Relaxed structures from a DFT study of SiH3SiH2SiH2 adsorbed on Si/Ti-terminated C54-TiSi2(131) (axes a < b < c)

They can include metastable forms and reference structures, such as a clean host or a free molecule. Learned potentials proposed many of the starting structures, and made any amorphous part.

A slab (H7Si51Ti24), relaxed in rev-vdW-DF2 with the first 36 atoms held:
82
Lattice="11.2998 0 0 -0.3276 9.7828 0 0 0 25" pbc="T T F"
Ti 2.534 0.134 6.02
Si -0.004 1.211 6
Si 8.731 2.317 6.04
Ti 6.192 3.394 6.02
Si 3.653 4.472 6
Si 1.088 5.578 6.04
Ti 9.849 6.655 6.02
Si 7.311 7.733 6
Si 4.746 8.839 6.04
Si 6.667 0.95 6.575
Si 4.103 2.057 6.615
Ti 1.564 3.134 6.596
Si 10.325 4.211 6.575
Si 7.76 5.317 6.615
Ti 5.221 6.395 6.596
Si 2.682 7.472 6.575
Si 0.117 8.578 6.615
Ti 8.879 9.656 6.596
Si 4.083 0.167 8.302
Si 1.518 1.274 8.342
Ti 10.279 2.351 8.322
Si 7.74 3.428 8.302
Si 5.175 4.535 8.342
Ti 2.636 5.612 8.322
Si 0.098 6.689 8.302
Si 8.832 7.796 8.342
Ti 6.294 8.873 8.322
Si 8.189 1.013 8.918
Ti 5.651 2.09 8.898
Si 3.112 3.168 8.878
Si 0.547 4.274 8.918
Ti 9.308 5.351 8.898
Si 6.769 6.428 8.878
Si 4.204 7.535 8.918
Ti 1.666 8.612 8.898
Si 10.427 9.69 8.878
Si 0.523 2.402 10.618
Ti 10.344 7.859 10.642
Si 7.829 8.919 10.62
Si 5.6 0.249 10.678
Ti 3.048 1.317 10.663
Si 9.253 3.513 10.679
Ti 6.708 4.578 10.668
Si 4.166 5.649 10.66
Si 1.612 6.776 10.69
Si 0.944 0.006 11.234
Ti 9.732 1.051 11.188
Si 7.234 2.133 11.169
Si 4.637 3.223 11.228
Si 10.866 5.419 11.188
Ti 5.757 7.561 11.182
Si 3.244 8.641 11.193
Ti 2.091 4.3 11.329
Si 8.255 6.529 11.277
Ti 7.127 0.28 12.887
Si 4.667 1.29 12.921
Ti 10.786 3.514 12.881
Si 8.334 4.548 12.871
Si 5.633 5.722 12.944
Si 0.578 7.879 12.853
Si 1.986 2.393 12.977
Ti 3.078 6.83 13.035
Si 9.28 9.018 12.957
Ti 6.235 3.25 13.431
Si 0.899 5.5 13.437
Si 11.231 1.043 13.501
Si 8.763 2.089 13.528
Si 3.749 4.177 13.527
Ti 9.817 6.554 13.493
Si 7.267 7.565 13.478
Si 4.82 8.594 13.499
Ti 2.237 9.727 13.458
H 9.912 7.143 15.326
Si 2.11 7.834 15.323
H 1.881 9.468 15.277
Si 3.373 5.555 15.365
Si -0.078 7.333 16.147
H 4.634 5.736 16.16
H 2.317 5.052 16.309
H 2.84 7.991 16.645
H 10.749 8.529 16.92
H -0.121 6.147 17.054

A slab (H7Si51Ti24), relaxed in rev-vdW-DF2 with the first 36 atoms held:
82
Lattice="11.2998 0 0 -0.3276 9.7828 0 0 0 25" pbc="T T F"
Ti 2.534 0.134 6.02
Si -0.004 1.211 6
Si 8.731 2.317 6.04
Ti 6.192 3.394 6.02
Si 3.653 4.472 6
Si 1.088 5.578 6.04
Ti 9.849 6.655 6.02
Si 7.311 7.733 6
Si 4.746 8.839 6.04
Si 6.667 0.95 6.575
Si 4.103 2.057 6.615
Ti 1.564 3.134 6.596
Si 10.325 4.211 6.575
Si 7.76 5.317 6.615
Ti 5.221 6.395 6.596
Si 2.682 7.472 6.575
Si 0.117 8.578 6.615
Ti 8.879 9.656 6.596
Si 4.083 0.167 8.302
Si 1.518 1.274 8.342
Ti 10.279 2.351 8.322
Si 7.74 3.428 8.302
Si 5.175 4.535 8.342
Ti 2.636 5.612 8.322
Si 0.098 6.689 8.302
Si 8.832 7.796 8.342
Ti 6.294 8.873 8.322
Si 8.189 1.013 8.918
Ti 5.651 2.09 8.898
Si 3.112 3.168 8.878
Si 0.547 4.274 8.918
Ti 9.308 5.351 8.898
Si 6.769 6.428 8.878
Si 4.204 7.535 8.918
Ti 1.666 8.612 8.898
Si 10.427 9.69 8.878
Si 0.518 2.401 10.622
Si 4.188 5.673 10.646
Ti 10.374 7.829 10.622
Si 7.85 8.899 10.615
Si 5.608 0.245 10.687
Ti 3.032 1.347 10.659
Si 9.256 3.506 10.682
Ti 6.72 4.583 10.656
Si 1.6 6.75 10.664
Si 3.191 8.656 11.115
Si 0.923 0.004 11.235
Ti 9.741 1.039 11.184
Si 7.193 2.141 11.208
Ti 2.102 4.304 11.22
Si 10.871 5.4 11.185
Si 4.633 3.27 11.266
Si 8.277 6.516 11.296
Ti 5.767 7.561 11.263
Si 0.664 7.788 12.844
Ti 7.231 0.27 12.929
Ti 10.816 3.557 12.888
Si 8.322 4.559 12.934
Si 9.371 8.955 12.914
Si 1.961 2.499 12.998
Si 5.69 5.689 12.963
Ti 3.178 6.865 12.986
Si 4.455 1.52 13.076
Si 4.673 8.928 13.208
Si 11.263 1.063 13.445
Si 8.796 2.16 13.444
Ti 2.167 9.774 13.384
Ti 6.217 3.236 13.543
Si 3.641 4.322 13.487
Si 1.085 5.417 13.537
Ti 9.88 6.503 13.462
Si 7.416 7.531 13.491
H 7.449 0.339 14.831
H 3.709 6.762 14.799
Si 5.974 1.036 14.958
H 2.082 9.569 15.235
Si 2.972 8.162 15.32
H 6.363 2.527 15.441
H 2.073 7.534 16.351
Si 4.608 9.402 16.523
H 5.738 8.61 17.112
H 4.23 0.36 17.617

A slab (H7Si51Ti24), relaxed in rev-vdW-DF2 with the first 36 atoms held:
82
Lattice="11.2998 0 0 -0.3276 9.7828 0 0 0 25" pbc="T T F"
Ti 2.534 0.134 6.02
Si -0.004 1.211 6
Si 8.731 2.317 6.04
Ti 6.192 3.394 6.02
Si 3.653 4.472 6
Si 1.088 5.578 6.04
Ti 9.849 6.655 6.02
Si 7.311 7.733 6
Si 4.746 8.839 6.04
Si 6.667 0.95 6.575
Si 4.103 2.057 6.615
Ti 1.564 3.134 6.596
Si 10.325 4.211 6.575
Si 7.76 5.317 6.615
Ti 5.221 6.395 6.596
Si 2.682 7.472 6.575
Si 0.117 8.578 6.615
Ti 8.879 9.656 6.596
Si 4.083 0.167 8.302
Si 1.518 1.274 8.342
Ti 10.279 2.351 8.322
Si 7.74 3.428 8.302
Si 5.175 4.535 8.342
Ti 2.636 5.612 8.322
Si 0.098 6.689 8.302
Si 8.832 7.796 8.342
Ti 6.294 8.873 8.322
Si 8.189 1.013 8.918
Ti 5.651 2.09 8.898
Si 3.112 3.168 8.878
Si 0.547 4.274 8.918
Ti 9.308 5.351 8.898
Si 6.769 6.428 8.878
Si 4.204 7.535 8.918
Ti 1.666 8.612 8.898
Si 10.427 9.69 8.878
Si 0.526 2.398 10.637
Si 4.178 5.656 10.622
Si 7.83 8.909 10.633
Si 5.59 0.252 10.688
Ti 3.051 1.329 10.664
Si 9.269 3.507 10.676
Ti 6.698 4.582 10.666
Si 1.617 6.774 10.675
Ti 10.368 7.849 10.657
Ti 9.744 1.022 11.196
Si 7.187 2.125 11.17
Ti 2.097 4.31 11.199
Si 10.877 5.41 11.19
Ti 5.747 7.565 11.217
Si 3.237 8.67 11.181
Si 0.955 0.002 11.279
Si 4.6 3.27 11.266
Si 8.267 6.523 11.263
Si 4.641 1.315 12.88
Si 8.283 4.571 12.882
Ti 3.151 6.803 12.881
Si 0.69 7.804 12.906
Ti 7.113 0.277 12.956
Si 1.996 2.494 12.979
Ti 10.792 3.585 12.978
Si 5.626 5.745 12.985
Si 9.291 8.98 12.952
Si 8.753 2.15 13.291
Ti 2.538 0.013 13.45
Si 0.044 1.001 13.433
Ti 6.18 3.306 13.493
Si 3.627 4.327 13.481
Si 1.154 5.388 13.511
Ti 9.859 6.495 13.474
Si 7.327 7.524 13.464
Si 4.702 8.66 13.495
H 10.802 3.237 14.791
H 6.74 0.462 14.959
Si 8.049 1.25 15.322
H 6.475 4.044 15.303
Si 9.885 4.535 15.305
H 9.473 6.129 15.288
Si 7.801 3.506 15.956
H 8.754 0.397 16.337
H 10.688 4.67 16.571
H 7.408 3.718 17.391

A slab (H7Si51Ti24), relaxed in rev-vdW-DF2 with the first 36 atoms held:
82
Lattice="11.2998 0 0 -0.3276 9.7828 0 0 0 25" pbc="T T F"
Ti 2.534 0.134 6.02
Si -0.004 1.211 6
Si 8.731 2.317 6.04
Ti 6.192 3.394 6.02
Si 3.653 4.472 6
Si 1.088 5.578 6.04
Ti 9.849 6.655 6.02
Si 7.311 7.733 6
Si 4.746 8.839 6.04
Si 6.667 0.95 6.575
Si 4.103 2.057 6.615
Ti 1.564 3.134 6.596
Si 10.325 4.211 6.575
Si 7.76 5.317 6.615
Ti 5.221 6.395 6.596
Si 2.682 7.472 6.575
Si 0.117 8.578 6.615
Ti 8.879 9.656 6.596
Si 4.083 0.167 8.302
Si 1.518 1.274 8.342
Ti 10.279 2.351 8.322
Si 7.74 3.428 8.302
Si 5.175 4.535 8.342
Ti 2.636 5.612 8.322
Si 0.098 6.689 8.302
Si 8.832 7.796 8.342
Ti 6.294 8.873 8.322
Si 8.189 1.013 8.918
Ti 5.651 2.09 8.898
Si 3.112 3.168 8.878
Si 0.547 4.274 8.918
Ti 9.308 5.351 8.898
Si 6.769 6.428 8.878
Si 4.204 7.535 8.918
Ti 1.666 8.612 8.898
Si 10.427 9.69 8.878
Si 0.522 2.398 10.621
Si 4.185 5.653 10.631
Ti 10.373 7.842 10.649
Si 7.838 8.909 10.632
Si 5.595 0.249 10.685
Ti 3.043 1.333 10.668
Si 9.267 3.513 10.684
Ti 6.71 4.589 10.669
Si 1.616 6.775 10.68
Ti 9.743 1.038 11.177
Si 7.213 2.149 11.173
Ti 2.095 4.312 11.204
Si 10.886 5.406 11.18
Si 3.205 8.671 11.17
Si 4.612 3.265 11.265
Si 8.284 6.511 11.267
Ti 5.749 7.553 11.269
Si 0.617 9.782 11.257
Ti 7.161 0.3 12.942
Ti 10.812 3.56 12.892
Ti 3.164 6.798 12.894
Si 0.697 7.804 12.886
Si 9.35 8.995 12.938
Si 4.61 1.342 12.969
Si 1.972 2.493 12.96
Si 8.331 4.561 12.956
Si 5.647 5.688 12.974
Ti 2.496 0.035 13.429
Si 8.803 2.157 13.398
Si 7.408 7.513 13.437
Si 4.698 8.767 13.364
Si -0.03 1.067 13.462
Ti 6.219 3.219 13.498
Si 3.621 4.306 13.487
Si 1.105 5.399 13.526
Ti 9.879 6.527 13.453
H 7.132 9.642 14.701
Si 6.829 1.307 15.339
H 2.245 9.339 15.34
H 6.243 2.842 15.37
Si 3.597 8.544 15.435
H 3.154 7.229 16.003
H 7.967 1.593 16.278
Si 5.311 0.137 16.753
H 5.82 8.996 17.589
H 4.462 0.963 17.672

A slab (H7Si51Ti24), relaxed in rev-vdW-DF2 with the first 36 atoms held:
82
Lattice="11.2998 0 0 -0.3276 9.7828 0 0 0 25" pbc="T T F"
Ti 2.534 0.134 6.02
Si -0.004 1.211 6
Si 8.731 2.317 6.04
Ti 6.192 3.394 6.02
Si 3.653 4.472 6
Si 1.088 5.578 6.04
Ti 9.849 6.655 6.02
Si 7.311 7.733 6
Si 4.746 8.839 6.04
Si 6.667 0.95 6.575
Si 4.103 2.057 6.615
Ti 1.564 3.134 6.596
Si 10.325 4.211 6.575
Si 7.76 5.317 6.615
Ti 5.221 6.395 6.596
Si 2.682 7.472 6.575
Si 0.117 8.578 6.615
Ti 8.879 9.656 6.596
Si 4.083 0.167 8.302
Si 1.518 1.274 8.342
Ti 10.279 2.351 8.322
Si 7.74 3.428 8.302
Si 5.175 4.535 8.342
Ti 2.636 5.612 8.322
Si 0.098 6.689 8.302
Si 8.832 7.796 8.342
Ti 6.294 8.873 8.322
Si 8.189 1.013 8.918
Ti 5.651 2.09 8.898
Si 3.112 3.168 8.878
Si 0.547 4.274 8.918
Ti 9.308 5.351 8.898
Si 6.769 6.428 8.878
Si 4.204 7.535 8.918
Ti 1.666 8.612 8.898
Si 10.427 9.69 8.878
Si 0.52 2.386 10.642
Si 9.29 3.464 10.602
Si 4.16 5.657 10.595
Si 7.829 8.914 10.615
Si 5.589 0.264 10.697
Ti 3.054 1.325 10.663
Ti 6.689 4.592 10.662
Si 1.599 6.782 10.693
Ti 10.356 7.841 10.678
Ti 9.732 1.025 11.236
Si 7.228 2.149 11.193
Ti 2.098 4.301 11.195
Si 10.87 5.393 11.193
Ti 5.745 7.564 11.214
Si 3.23 8.671 11.172
Si 4.593 3.268 11.276
Si 8.253 6.526 11.292
Si 0.627 9.771 11.277
Si 8.385 4.456 12.72
Ti 7.131 0.291 12.891
Si 4.681 1.318 12.919
Si 2.028 2.454 12.946
Ti 3.141 6.819 12.873
Ti 10.814 3.531 12.992
Si 5.533 5.739 12.968
Si 0.661 7.817 12.956
Si 9.299 8.97 12.986
Si 1.115 5.43 13.433
Ti 2.549 0 13.453
Si 0.014 0.978 13.464
Ti 6.243 3.338 13.489
Si 3.564 4.345 13.516
Si 7.255 7.657 13.469
Si 4.733 8.658 13.512
Si 8.703 2.128 13.55
Ti 9.789 6.438 13.55
Si 7.32 5.487 14.722
H -0.034 3.486 14.941
H 6.796 3.935 15.165
H 10.207 7.499 15.171
Si 10.012 4.417 15.266
H 7.031 5.974 16.116
Si 10.628 6.439 16.246
H 9.158 3.689 16.262
H 0.738 6.823 16.554
H 9.723 6.767 17.389
